Relaxed structures from a DFT study of Y on Se's site in free-standing monolayer 2H-MoSe2

They can include metastable forms and reference structures, such as a clean host or a free molecule. Learned potentials proposed many of the starting structures, and made any amorphous part.

A slab (Mo36Se71Y, charge -1), relaxed in r2SCAN+rVV10:
108
Lattice="19.822 0 0 -9.911 17.1663 0 0 0 19" pbc="T T F"
Se 0.001 1.907 7.583
Se 3.357 1.877 7.663
Se 16.467 1.878 7.663
Se -1.652 4.829 7.662
Se 1.652 4.828 7.664
Se 0 7.665 7.745
Se -8.207 16.183 7.664
Se -4.924 16.195 7.746
Se 4.924 16.194 7.745
Se 8.207 16.182 7.663
Se 6.617 1.91 7.773
Se 9.911 1.909 7.793
Se 13.206 1.91 7.772
Se 4.958 4.769 7.764
Se 8.261 4.768 7.795
Se 11.561 4.769 7.794
Se 14.864 4.77 7.763
Se -3.311 7.636 7.772
Se 3.311 7.636 7.772
Se 6.608 7.63 7.795
Se 9.911 7.629 7.802
Se 13.214 7.631 7.794
Se -4.957 10.49 7.793
Se -1.654 10.501 7.78
Se 1.654 10.501 7.78
Se 4.957 10.49 7.793
Se 8.259 10.489 7.795
Se 11.564 10.489 7.795
Se -6.605 13.342 7.773
Se -3.296 13.344 7.78
Se 3.296 13.344 7.78
Se 6.605 13.342 7.772
Se 9.911 13.349 7.763
Se 0 13.351 7.785
Se -1.642 16.21 7.78
Se 1.642 16.209 7.78
Mo -0.001 0.004 9.227
Mo -1.646 2.861 9.227
Mo 1.65 2.857 9.227
Mo -0.002 5.725 9.349
Mo 6.605 17.164 9.349
Mo 3.307 -0.001 9.35
Mo 4.932 2.853 9.4
Mo 8.255 2.858 9.447
Mo 11.568 2.858 9.446
Mo 14.89 2.853 9.398
Mo -3.285 5.706 9.399
Mo 3.285 5.706 9.399
Mo 6.6 5.717 9.442
Mo 13.223 5.718 9.442
Mo -4.951 8.58 9.446
Mo -1.65 8.586 9.423
Mo 1.651 8.586 9.423
Mo 4.951 8.58 9.446
Mo -6.607 11.45 9.447
Mo -3.302 11.445 9.444
Mo 0 11.444 9.441
Mo 3.302 11.445 9.444
Mo 6.608 11.45 9.446
Mo 9.911 11.453 9.442
Mo -8.264 14.33 9.399
Mo -4.952 14.305 9.424
Mo -1.651 14.305 9.441
Mo 1.652 14.305 9.441
Mo 4.952 14.305 9.423
Mo 8.264 14.329 9.399
Mo -3.301 17.163 9.424
Mo 0 17.164 9.444
Mo 3.302 17.164 9.423
Mo 9.911 5.72 9.455
Mo 8.258 8.584 9.455
Mo 11.565 8.584 9.455
Se 3.185 1.898 11.011
Se 16.639 1.898 11.008
Se -1.584 4.669 11.01
Se 1.583 4.668 11.008
Se -8.311 16.322 11.009
Se 8.311 16.321 11.009
Se 6.571 1.906 11.079
Se 9.912 1.905 11.102
Se 13.252 1.906 11.079
Se 4.922 4.749 11.067
Se 14.9 4.749 11.067
Se 8.248 4.763 11.105
Se 11.574 4.763 11.104
Se -3.284 7.599 11.079
Se 0 7.597 11.051
Se 3.284 7.598 11.079
Se 6.597 7.622 11.104
Se 9.911 7.629 11.111
Se 13.225 7.622 11.104
Se -4.953 10.492 11.102
Se -1.65 10.482 11.095
Se 1.65 10.481 11.095
Se 4.953 10.492 11.102
Se 8.26 10.503 11.104
Se 11.562 10.503 11.104
Se -6.624 13.384 11.079
Se -3.31 13.358 11.095
Se 0 13.351 11.098
Se 3.31 13.358 11.095
Se 6.624 13.384 11.079
Se 9.911 13.39 11.067
Se -4.984 16.229 11.052
Se -1.66 16.215 11.095
Se 1.661 16.215 11.095
Se 4.984 16.229 11.051
Y 0.003 1.907 11.417

A slab (Mo36Se71Y, charge -1), relaxed in HSE06:
108
Lattice="19.6876 0 0 -9.8438 17.05 0 0 0 19" pbc="T T F"
Se 0 1.894 7.597
Se 3.339 1.863 7.67
Se 16.351 1.863 7.671
Se -1.642 4.801 7.67
Se 1.642 4.8 7.67
Se -8.148 16.07 7.671
Se 8.148 16.069 7.67
Se 6.574 1.897 7.778
Se 9.844 1.895 7.798
Se 13.115 1.897 7.778
Se 4.926 4.738 7.77
Se 8.206 4.736 7.799
Se 11.483 4.736 7.799
Se 14.762 4.738 7.77
Se -3.289 7.586 7.778
Se 0 7.614 7.753
Se 3.289 7.586 7.778
Se 6.564 7.579 7.799
Se 9.844 7.578 7.806
Se 13.124 7.579 7.799
Se -4.922 10.419 7.798
Se -1.643 10.43 7.786
Se 1.643 10.43 7.786
Se 4.923 10.419 7.798
Se 8.203 10.417 7.799
Se 11.486 10.417 7.799
Se -6.559 13.25 7.778
Se -3.273 13.254 7.786
Se 0 13.261 7.792
Se 3.273 13.254 7.786
Se 6.559 13.25 7.778
Se 9.844 13.257 7.77
Se -4.89 16.084 7.753
Se -1.63 16.099 7.786
Se 1.631 16.099 7.786
Se 4.89 16.084 7.752
Mo -1.644 2.845 9.228
Mo 1.647 2.843 9.227
Mo 9.843 17.044 9.227
Mo 4.903 2.835 9.398
Mo 8.2 2.84 9.444
Mo 11.489 2.84 9.444
Mo 14.785 2.835 9.398
Mo -3.266 5.67 9.398
Mo -0.001 5.689 9.35
Mo 3.266 5.67 9.398
Mo 6.557 5.68 9.44
Mo 13.131 5.68 9.44
Mo -4.918 8.523 9.444
Mo -1.64 8.529 9.423
Mo 1.64 8.529 9.423
Mo 4.919 8.522 9.444
Mo -6.563 11.371 9.444
Mo -3.279 11.368 9.443
Mo 0 11.367 9.44
Mo 3.28 11.368 9.443
Mo 6.563 11.371 9.444
Mo 9.844 11.373 9.44
Mo -8.207 14.228 9.398
Mo -4.918 14.207 9.423
Mo -1.64 14.208 9.44
Mo 1.64 14.208 9.44
Mo 4.918 14.207 9.422
Mo 8.207 14.228 9.398
Mo -6.557 17.047 9.35
Mo -3.278 17.047 9.423
Mo 0 17.048 9.443
Mo 3.278 17.047 9.422
Mo 6.558 17.046 9.35
Mo 9.844 5.682 9.452
Mo 8.202 8.526 9.452
Mo 11.486 8.526 9.452
Se 3.171 1.885 11.002
Se 16.518 1.885 11.001
Se -1.577 4.645 11.002
Se 1.577 4.644 11
Se 0 7.547 11.044
Se -4.948 16.118 11.044
Se 4.948 16.118 11.044
Se -8.25 16.204 11.001
Se 8.251 16.203 11.001
Se 6.53 1.893 11.071
Se 9.844 1.892 11.093
Se 13.159 1.893 11.07
Se 4.892 4.719 11.059
Se 8.194 4.731 11.095
Se 11.495 4.731 11.095
Se 14.796 4.718 11.059
Se -3.263 7.549 11.07
Se 3.264 7.549 11.07
Se 6.554 7.571 11.095
Se 9.844 7.578 11.102
Se 13.134 7.571 11.095
Se -4.92 10.42 11.093
Se -1.639 10.411 11.087
Se 1.639 10.411 11.087
Se 4.92 10.42 11.093
Se 8.204 10.43 11.095
Se 11.484 10.43 11.095
Se -6.578 13.291 11.071
Se -3.287 13.267 11.087
Se 0 13.261 11.09
Se 3.288 13.267 11.087
Se 6.578 13.29 11.07
Se 9.844 13.296 11.059
Se -1.648 16.105 11.087
Se 1.649 16.105 11.087
Y 0.003 1.894 11.403

A slab (Mo36Se71Y, charge -2, net moment 1 μB), relaxed in r2SCAN+rVV10:
108
Lattice="19.822 0 0 -9.911 17.1663 0 0 0 19" pbc="T T F"
Se 0 1.909 7.589
Se 3.353 1.879 7.662
Se 16.474 1.88 7.665
Se -1.649 4.823 7.666
Se 1.649 4.823 7.666
Se 0 7.658 7.745
Se -8.208 16.188 7.67
Se -4.93 16.197 7.746
Se 4.932 16.197 7.745
Se 8.21 16.186 7.666
Se 6.611 1.91 7.771
Se 9.911 1.91 7.785
Se 13.213 1.91 7.769
Se 4.952 4.765 7.765
Se 8.259 4.767 7.785
Se 11.563 4.767 7.784
Se 14.87 4.766 7.763
Se -3.309 7.632 7.768
Se 3.309 7.63 7.769
Se 6.606 7.629 7.785
Se 9.911 7.629 7.789
Se 13.216 7.629 7.785
Se -4.956 10.488 7.786
Se -1.654 10.497 7.774
Se 1.655 10.497 7.774
Se 4.957 10.488 7.785
Se 8.26 10.493 7.786
Se 11.563 10.493 7.786
Se -6.608 13.347 7.77
Se -3.3 13.347 7.775
Se 3.301 13.346 7.774
Se 6.608 13.346 7.769
Se 0 13.351 7.779
Se 9.912 13.354 7.76
Se -1.643 16.212 7.775
Se 1.644 16.212 7.774
Mo -0.001 0.01 9.231
Mo -1.645 2.859 9.234
Mo 1.652 2.854 9.23
Mo 3.307 0.008 9.353
Mo 9.912 0.001 9.435
Mo 16.519 0.005 9.351
Mo 4.926 2.848 9.399
Mo 14.896 2.848 9.397
Mo 8.253 2.859 9.438
Mo 11.571 2.859 9.437
Mo -3.279 5.704 9.397
Mo -0.002 5.721 9.352
Mo 3.279 5.703 9.398
Mo 6.6 5.716 9.433
Mo 9.911 5.719 9.441
Mo 13.223 5.716 9.432
Mo -4.95 8.577 9.436
Mo -1.652 8.582 9.418
Mo 1.652 8.582 9.418
Mo 4.951 8.577 9.437
Mo 8.258 8.584 9.441
Mo 11.565 8.585 9.441
Mo -3.302 11.446 9.435
Mo 0.001 11.442 9.431
Mo 3.303 11.446 9.434
Mo -6.607 11.451 9.438
Mo 6.607 11.451 9.437
Mo 9.911 11.459 9.433
Mo -8.267 14.33 9.399
Mo -4.955 14.306 9.42
Mo -1.652 14.305 9.432
Mo 1.654 14.306 9.431
Mo 4.955 14.306 9.418
Mo 8.267 14.331 9.398
Mo -3.305 17.164 9.419
Mo 3.306 17.164 9.418
Se 3.184 1.899 11.018
Se 16.64 1.899 11.015
Se -1.584 4.67 11.015
Se 1.582 4.666 11.012
Se 0 7.598 11.047
Se -4.982 16.228 11.049
Se 4.984 16.227 11.047
Se -8.311 16.324 11.012
Se 8.312 16.322 11.01
Se 6.574 1.906 11.072
Se 9.912 1.906 11.089
Se 13.25 1.906 11.071
Se 4.924 4.75 11.061
Se 14.898 4.749 11.059
Se 8.252 4.765 11.091
Se 11.572 4.765 11.091
Se -3.287 7.6 11.073
Se 3.287 7.6 11.073
Se 6.6 7.623 11.091
Se 9.911 7.629 11.094
Se 13.223 7.623 11.09
Se -4.953 10.489 11.089
Se -1.65 10.482 11.084
Se 1.651 10.483 11.083
Se 4.954 10.489 11.089
Se 8.262 10.502 11.09
Se 11.561 10.502 11.09
Se -6.624 13.381 11.073
Se -3.31 13.357 11.084
Se 0.001 13.351 11.084
Se 3.311 13.357 11.083
Se 6.624 13.381 11.071
Se 9.911 13.387 11.064
Se -1.657 16.216 11.084
Se 1.66 16.216 11.083
Y 0.012 1.902 11.411

A slab (Mo36Se71Y, charge +2, net moment 1 μB), relaxed in HSE06:
108
Lattice="19.6876 0 0 -9.8438 17.05 0 0 0 19" pbc="T T F"
Se 0.002 1.899 7.434
Se 3.328 1.891 7.551
Se 16.366 1.896 7.555
Se -1.654 4.75 7.592
Se 1.655 4.765 7.578
Se -8.219 16.085 7.583
Se 4.91 16.09 7.643
Se 8.215 16.082 7.575
Se 6.57 1.903 7.67
Se 9.844 1.898 7.685
Se 13.118 1.904 7.669
Se 4.939 4.74 7.666
Se 8.211 4.738 7.688
Se 11.481 4.739 7.69
Se 14.755 4.741 7.674
Se -3.296 7.564 7.682
Se -0.003 7.578 7.661
Se 3.297 7.571 7.673
Se 6.573 7.577 7.689
Se 9.847 7.577 7.698
Se 13.119 7.575 7.695
Se -4.932 10.411 7.693
Se -1.648 10.409 7.68
Se 1.643 10.41 7.676
Se 4.931 10.413 7.685
Se 8.209 10.412 7.689
Se 11.482 10.412 7.693
Se -3.287 13.249 7.675
Se 3.281 13.249 7.669
Se 9.846 13.248 7.669
Se -6.576 13.252 7.674
Se -0.003 13.252 7.676
Se 6.573 13.25 7.665
Se -4.915 16.09 7.65
Se -1.64 16.1 7.671
Se 1.635 16.1 7.668
Mo -0.013 0.104 9.149
Mo 1.622 2.784 9.115
Mo 18.077 2.762 9.129
Mo 3.237 0.026 9.245
Mo 16.447 0.023 9.238
Mo 6.552 0.004 9.312
Mo 13.132 0.003 9.308
Mo 4.889 2.837 9.302
Mo 8.198 2.843 9.337
Mo 11.491 2.842 9.337
Mo 14.799 2.833 9.304
Mo 0.001 5.64 9.263
Mo 16.412 5.648 9.314
Mo 3.282 5.654 9.303
Mo 6.565 5.678 9.337
Mo 9.845 5.681 9.348
Mo 13.126 5.676 9.343
Mo -1.643 8.502 9.325
Mo 1.643 8.503 9.32
Mo 4.926 8.516 9.337
Mo 8.206 8.523 9.347
Mo 14.764 8.513 9.345
Mo -3.286 11.359 9.335
Mo -0.001 11.353 9.327
Mo 3.284 11.359 9.328
Mo 6.572 11.371 9.335
Mo 9.844 11.369 9.339
Mo 13.115 11.371 9.342
Mo -4.937 14.208 9.316
Mo -1.648 14.205 9.324
Mo 1.644 14.205 9.321
Mo 4.933 14.206 9.308
Mo 8.218 14.236 9.3
Mo 11.465 14.238 9.306
Mo -0.001 17.047 9.327
Mo 11.484 8.523 9.351
Se 3.157 1.877 10.914
Se 16.526 1.868 10.914
Se -1.585 4.618 10.923
Se 1.598 4.636 10.915
Se 0.002 7.528 10.948
Se -4.968 16.125 10.932
Se 4.964 16.121 10.925
Se -8.271 16.225 10.901
Se 8.256 16.216 10.896
Se 6.531 1.892 10.966
Se 9.844 1.887 10.983
Se 13.156 1.887 10.966
Se 4.914 4.719 10.965
Se 8.201 4.729 10.995
Se 11.487 4.727 10.997
Se 14.777 4.713 10.972
Se -3.273 7.544 10.977
Se 3.277 7.548 10.968
Se 6.561 7.572 10.994
Se 9.843 7.576 11.003
Se 13.127 7.57 11.001
Se -4.926 10.419 10.991
Se -1.641 10.402 10.979
Se 1.642 10.402 10.975
Se 4.925 10.42 10.983
Se 8.204 10.425 10.995
Se 11.481 10.425 10.999
Se -6.585 13.29 10.973
Se -3.293 13.265 10.976
Se 0 13.257 10.972
Se 3.292 13.264 10.969
Se 6.58 13.289 10.965
Se 9.84 13.286 10.967
Se -1.654 16.103 10.971
Se 1.652 16.102 10.969
Y 0.054 2.272 11.566

A slab (Mo36Se71Y, charge +2, net moment 1 μB), relaxed in HSE06:
108
Lattice="19.6876 0 0 -9.8438 17.05 0 0 0 19" pbc="T T F"
Se 0.003 1.902 7.433
Se 3.327 1.896 7.551
Se 16.367 1.898 7.553
Se -1.652 4.756 7.59
Se 1.657 4.765 7.582
Se -8.216 16.088 7.579
Se -4.913 16.093 7.646
Se 4.913 16.093 7.642
Se 8.218 16.086 7.575
Se 6.571 1.907 7.668
Se 9.846 1.902 7.682
Se 13.121 1.907 7.667
Se 4.938 4.744 7.666
Se 8.212 4.742 7.685
Se 11.483 4.742 7.687
Se 14.757 4.744 7.67
Se -3.294 7.568 7.677
Se 0 7.581 7.657
Se 3.298 7.572 7.672
Se 6.573 7.58 7.687
Se 9.847 7.58 7.693
Se 13.121 7.579 7.69
Se -4.93 10.415 7.687
Se -1.645 10.412 7.675
Se 1.646 10.413 7.673
Se 4.933 10.416 7.682
Se 8.21 10.416 7.685
Se 11.484 10.415 7.688
Se -6.573 13.255 7.668
Se -3.283 13.252 7.67
Se 0 13.255 7.672
Se 3.284 13.252 7.666
Se 6.576 13.255 7.664
Se 9.847 13.252 7.666
Se -1.637 16.104 7.667
Se 1.638 16.104 7.665
Mo -0.005 0.105 9.149
Mo 1.621 2.782 9.118
Mo 18.077 2.768 9.126
Mo 3.24 0.029 9.242
Mo 16.449 0.028 9.239
Mo 6.555 0.008 9.308
Mo 9.845 0.001 9.323
Mo 13.135 0.007 9.306
Mo 4.891 2.84 9.3
Mo 8.199 2.846 9.333
Mo 11.493 2.846 9.334
Mo 14.802 2.837 9.302
Mo 0.003 5.645 9.263
Mo 3.283 5.657 9.304
Mo 6.566 5.681 9.335
Mo 9.847 5.685 9.344
Mo 13.127 5.68 9.339
Mo 16.412 5.653 9.311
Mo -1.641 8.505 9.321
Mo 1.645 8.506 9.318
Mo 4.927 8.519 9.335
Mo 8.207 8.527 9.344
Mo 11.486 8.527 9.346
Mo 14.766 8.517 9.34
Mo -3.284 11.362 9.329
Mo 0.001 11.356 9.323
Mo 3.287 11.362 9.326
Mo 6.574 11.375 9.332
Mo 9.846 11.373 9.335
Mo 13.117 11.375 9.336
Mo -8.219 14.241 9.302
Mo -4.934 14.211 9.311
Mo -1.645 14.209 9.32
Mo 1.647 14.208 9.318
Mo 4.936 14.21 9.307
Mo 8.221 14.241 9.299
Se 3.16 1.878 10.913
Se 16.528 1.872 10.913
Se -1.586 4.626 10.92
Se 1.598 4.637 10.916
Se 0.003 7.533 10.947
Se -4.965 16.126 10.928
Se 4.967 16.124 10.924
Se -8.265 16.225 10.897
Se 8.26 16.22 10.895
Se 6.534 1.894 10.963
Se 9.846 1.891 10.98
Se 13.158 1.892 10.963
Se 4.916 4.722 10.965
Se 8.203 4.733 10.992
Se 11.489 4.731 10.994
Se 14.777 4.718 10.969
Se -3.272 7.55 10.973
Se 3.279 7.552 10.968
Se 6.563 7.576 10.992
Se 9.845 7.58 10.999
Se 13.128 7.574 10.996
Se -4.923 10.423 10.985
Se -1.639 10.406 10.974
Se 1.643 10.406 10.972
Se 4.927 10.424 10.981
Se 8.206 10.429 10.991
Se 11.484 10.429 10.993
Se -6.581 13.293 10.968
Se -3.29 13.268 10.97
Se 0.002 13.26 10.968
Se 3.293 13.268 10.967
Se 6.583 13.292 10.964
Se 9.844 13.289 10.964
Se -1.651 16.106 10.967
Se 1.654 16.105 10.966
Y 0.03 2.289 11.567

A slab (Mo36Se71Y, charge +1, net moment 2 μB), relaxed in HSE06:
108
Lattice="19.6876 0 0 -9.8438 17.05 0 0 0 19" pbc="T T F"
Se 0.002 1.896 7.489
Se 3.323 1.888 7.618
Se 16.368 1.889 7.618
Se -1.654 4.775 7.618
Se 1.656 4.776 7.618
Se -8.176 16.072 7.617
Se 8.179 16.073 7.617
Se 6.569 1.907 7.73
Se 9.845 1.902 7.748
Se 13.121 1.906 7.73
Se 4.934 4.743 7.725
Se 14.757 4.743 7.725
Se -3.292 7.577 7.73
Se 0.001 7.601 7.703
Se 3.295 7.577 7.73
Se -4.927 10.416 7.747
Se -1.644 10.424 7.733
Se 1.647 10.423 7.734
Se 4.93 10.417 7.748
Se -6.568 13.252 7.729
Se -3.279 13.256 7.733
Se 0.001 13.262 7.737
Se 3.282 13.256 7.733
Se 6.571 13.252 7.73
Se 9.845 13.25 7.724
Se -4.901 16.092 7.702
Se -1.634 16.106 7.733
Se 1.636 16.106 7.733
Se 4.904 16.092 7.703
Se 8.208 4.741 7.751
Se 11.482 4.741 7.751
Se 6.569 7.579 7.751
Se 9.845 7.579 7.758
Se 13.121 7.579 7.751
Se 8.206 10.415 7.751
Se 11.484 10.415 7.751
Mo 0.002 0.051 9.17
Mo -1.595 2.818 9.171
Mo 1.599 2.818 9.169
Mo 3.26 0.013 9.297
Mo 16.432 0.014 9.298
Mo 0.001 5.658 9.297
Mo 6.556 0.006 9.371
Mo 9.845 0.003 9.39
Mo 13.134 0.006 9.372
Mo 4.892 2.844 9.355
Mo 8.198 2.845 9.397
Mo 11.493 2.845 9.397
Mo 14.798 2.843 9.355
Mo -3.265 5.657 9.356
Mo 3.268 5.657 9.356
Mo 6.559 5.681 9.397
Mo 9.845 5.684 9.408
Mo 13.131 5.682 9.397
Mo -4.919 8.518 9.397
Mo -1.64 8.516 9.372
Mo 1.643 8.516 9.372
Mo 4.922 8.519 9.397
Mo 8.205 8.526 9.408
Mo 11.486 8.526 9.408
Mo -6.567 11.372 9.397
Mo -3.282 11.366 9.39
Mo 0.001 11.363 9.385
Mo 3.285 11.366 9.39
Mo 6.57 11.372 9.397
Mo 9.845 11.372 9.396
Mo -8.218 14.235 9.355
Mo -4.929 14.213 9.371
Mo -1.643 14.211 9.385
Mo 1.645 14.211 9.385
Mo 4.932 14.213 9.371
Mo 8.221 14.236 9.354
Se 3.152 1.886 10.954
Se 6.527 1.897 11.023
Se 9.845 1.894 11.044
Se 13.164 1.897 11.023
Se 16.539 1.887 10.954
Se -1.566 4.629 10.955
Se 1.569 4.629 10.954
Se 4.898 4.722 11.02
Se 14.792 4.722 11.02
Se -3.263 7.546 11.024
Se 0.001 7.534 10.991
Se 3.266 7.546 11.023
Se -4.92 10.421 11.044
Se -1.638 10.407 11.032
Se 1.64 10.407 11.033
Se 4.923 10.421 11.044
Se -6.581 13.293 11.023
Se -3.291 13.269 11.032
Se 0.001 13.262 11.033
Se 3.293 13.269 11.033
Se 6.584 13.293 11.023
Se 9.845 13.291 11.019
Se -4.96 16.125 10.991
Se -1.651 16.108 11.032
Se 1.654 16.108 11.033
Se 4.962 16.126 10.991
Se -8.259 16.221 10.954
Se 8.263 16.221 10.953
Se 8.197 4.733 11.053
Se 11.493 4.733 11.053
Se 6.557 7.574 11.053
Se 9.845 7.579 11.06
Se 13.133 7.574 11.053
Se 8.205 10.429 11.053
Se 11.485 10.429 11.053
Y 0.017 1.906 11.511

A slab (Mo36Se71Y, charge +1, net moment 2 μB), relaxed in HSE06:
108
Lattice="19.6876 0 0 -9.8438 17.05 0 0 0 19" pbc="T T F"
Se 0.001 1.9 7.491
Se 3.321 1.892 7.619
Se 16.368 1.892 7.618
Se -1.654 4.78 7.621
Se 1.656 4.78 7.621
Se -8.179 16.076 7.617
Se 8.18 16.076 7.617
Se 6.568 1.91 7.732
Se 9.844 1.906 7.75
Se 13.121 1.91 7.731
Se 4.933 4.746 7.728
Se 14.756 4.746 7.727
Se -3.293 7.58 7.734
Se 0.001 7.604 7.707
Se 3.294 7.58 7.734
Se -4.927 10.418 7.75
Se -1.645 10.425 7.737
Se 1.646 10.425 7.737
Se 4.929 10.418 7.75
Se -6.569 13.254 7.729
Se -3.28 13.257 7.734
Se 0 13.263 7.739
Se 3.28 13.257 7.734
Se 6.57 13.254 7.729
Se 9.845 13.252 7.723
Se -4.903 16.095 7.703
Se -1.635 16.108 7.734
Se 1.635 16.108 7.734
Se 4.904 16.095 7.702
Se 8.208 4.744 7.755
Se 11.481 4.744 7.754
Se 6.568 7.582 7.755
Se 9.844 7.581 7.762
Se 13.121 7.582 7.755
Se 8.205 10.416 7.752
Se 11.484 10.416 7.752
Mo 0.001 0.054 9.172
Mo -1.596 2.821 9.171
Mo 1.598 2.821 9.17
Mo 3.257 0.016 9.297
Mo 16.432 0.016 9.296
Mo 0 5.66 9.301
Mo 6.555 0.009 9.372
Mo 9.844 0.006 9.391
Mo 13.134 0.009 9.371
Mo 4.89 2.846 9.357
Mo 8.197 2.848 9.4
Mo 11.492 2.848 9.399
Mo 14.798 2.845 9.357
Mo -3.267 5.659 9.359
Mo 3.268 5.66 9.359
Mo 6.559 5.683 9.401
Mo 9.844 5.687 9.412
Mo 13.13 5.683 9.4
Mo -4.92 8.522 9.401
Mo -1.64 8.518 9.376
Mo 1.642 8.518 9.376
Mo 4.921 8.522 9.401
Mo 8.204 8.528 9.411
Mo 11.485 8.528 9.411
Mo -6.568 11.375 9.398
Mo -3.283 11.368 9.393
Mo 0.001 11.365 9.388
Mo 3.284 11.368 9.392
Mo 6.569 11.375 9.398
Mo 9.844 11.375 9.397
Mo -8.218 14.239 9.354
Mo -4.93 14.215 9.371
Mo -1.644 14.213 9.386
Mo 1.645 14.213 9.386
Mo 4.931 14.215 9.37
Mo 8.219 14.239 9.354
Se 3.15 1.888 10.955
Se 6.526 1.899 11.025
Se 9.845 1.896 11.046
Se 13.163 1.899 11.024
Se 16.538 1.887 10.955
Se -1.568 4.632 10.958
Se 1.569 4.632 10.959
Se 4.897 4.724 11.024
Se 14.791 4.723 11.023
Se -3.264 7.548 11.027
Se 0.001 7.536 10.996
Se 3.265 7.548 11.028
Se -4.921 10.424 11.047
Se -1.639 10.41 11.036
Se 1.64 10.41 11.036
Se 4.922 10.425 11.047
Se -6.583 13.296 11.023
Se -3.292 13.272 11.034
Se 0.001 13.265 11.035
Se 3.293 13.273 11.033
Se 6.584 13.296 11.022
Se 9.844 13.295 11.018
Se -4.961 16.128 10.991
Se -1.652 16.111 11.033
Se 1.654 16.111 11.033
Se 4.962 16.128 10.99
Se -8.26 16.222 10.955
Se 8.261 16.223 10.955
Se 8.197 4.735 11.057
Se 11.493 4.735 11.057
Se 6.556 7.577 11.057
Se 9.845 7.582 11.064
Se 13.133 7.576 11.057
Se 8.205 10.433 11.054
Se 11.484 10.432 11.054
Y 0.003 1.916 11.509

A slab (Mo36Se71Y, net moment 1 μB), relaxed in HSE06:
108
Lattice="19.6876 0 0 -9.8438 17.05 0 0 0 19" pbc="T T F"
Se 0.001 1.897 7.545
Se 3.353 1.866 7.629
Se 16.34 1.87 7.631
Se 8.174 16.081 7.647
Se 6.58 1.898 7.744
Se 13.11 1.898 7.744
Se 4.935 4.743 7.738
Se 14.758 4.742 7.744
Se -1.645 4.77 7.661
Se 1.647 4.785 7.65
Se -0.002 7.591 7.735
Se -8.181 16.087 7.655
Se -4.894 16.082 7.722
Se 1.628 16.095 7.749
Se 4.888 16.081 7.716
Se 9.844 1.896 7.762
Se 8.21 4.74 7.766
Se 11.482 4.74 7.768
Se -3.291 7.571 7.758
Se 3.292 7.577 7.753
Se 6.569 7.583 7.769
Se 9.846 7.583 7.777
Se 13.122 7.581 7.773
Se -4.928 10.416 7.774
Se -1.646 10.415 7.761
Se 1.642 10.416 7.758
Se 4.927 10.417 7.768
Se 8.207 10.422 7.773
Se 11.483 10.422 7.775
Se -3.279 13.248 7.758
Se 3.274 13.247 7.753
Se -6.57 13.257 7.755
Se -0.003 13.251 7.759
Se 6.567 13.255 7.75
Se 9.845 13.263 7.751
Se -1.633 16.095 7.75
Mo -0.014 0.059 9.218
Mo 1.661 2.81 9.189
Mo 18.037 2.787 9.201
Mo 3.287 0.017 9.32
Mo 16.396 0.011 9.315
Mo 0.003 5.661 9.333
Mo 4.908 2.84 9.367
Mo 8.203 2.842 9.411
Mo 11.487 2.841 9.411
Mo 14.782 2.836 9.37
Mo 3.277 5.658 9.374
Mo 6.563 5.682 9.411
Mo 9.845 5.685 9.423
Mo 13.128 5.68 9.415
Mo 16.416 5.653 9.381
Mo -1.641 8.512 9.401
Mo 1.641 8.513 9.398
Mo 4.922 8.52 9.416
Mo 8.205 8.529 9.426
Mo 11.485 8.529 9.428
Mo 14.767 8.518 9.421
Mo -6.567 11.375 9.421
Mo -3.282 11.361 9.416
Mo -0.001 11.357 9.411
Mo 3.28 11.361 9.412
Mo 6.566 11.374 9.417
Mo 9.844 11.38 9.419
Mo -8.214 14.241 9.381
Mo -4.924 14.209 9.395
Mo -1.642 14.204 9.407
Mo 1.639 14.203 9.404
Mo 4.92 14.207 9.39
Mo 8.21 14.239 9.378
Mo -3.279 17.048 9.388
Mo -0.001 17.046 9.406
Mo 3.276 17.046 9.386
Se 3.186 1.884 10.977
Se 6.536 1.893 11.037
Se 13.152 1.889 11.037
Se 16.503 1.872 10.978
Se -1.583 4.617 10.984
Se 1.593 4.629 10.982
Se 4.907 4.718 11.033
Se 14.784 4.713 11.038
Se -3.268 7.54 11.049
Se 0.001 7.531 11.022
Se 3.271 7.544 11.043
Se -6.581 13.296 11.048
Se 6.577 13.295 11.044
Se 9.841 13.303 11.041
Se -4.948 16.121 11.013
Se 1.647 16.102 11.05
Se 4.943 16.117 11.01
Se -8.253 16.231 10.975
Se 8.239 16.225 10.973
Se 9.844 1.889 11.059
Se 8.199 4.731 11.066
Se 11.49 4.73 11.067
Se 6.559 7.573 11.068
Se 9.844 7.579 11.076
Se 13.13 7.571 11.072
Se -4.922 10.419 11.068
Se -1.639 10.403 11.06
Se 1.639 10.403 11.057
Se 4.922 10.42 11.064
Se 8.204 10.433 11.071
Se 11.482 10.432 11.073
Se -3.288 13.265 11.056
Se -0.001 13.256 11.056
Se 3.286 13.264 11.052
Se -1.649 16.103 11.052
Y 0.048 2.082 11.455
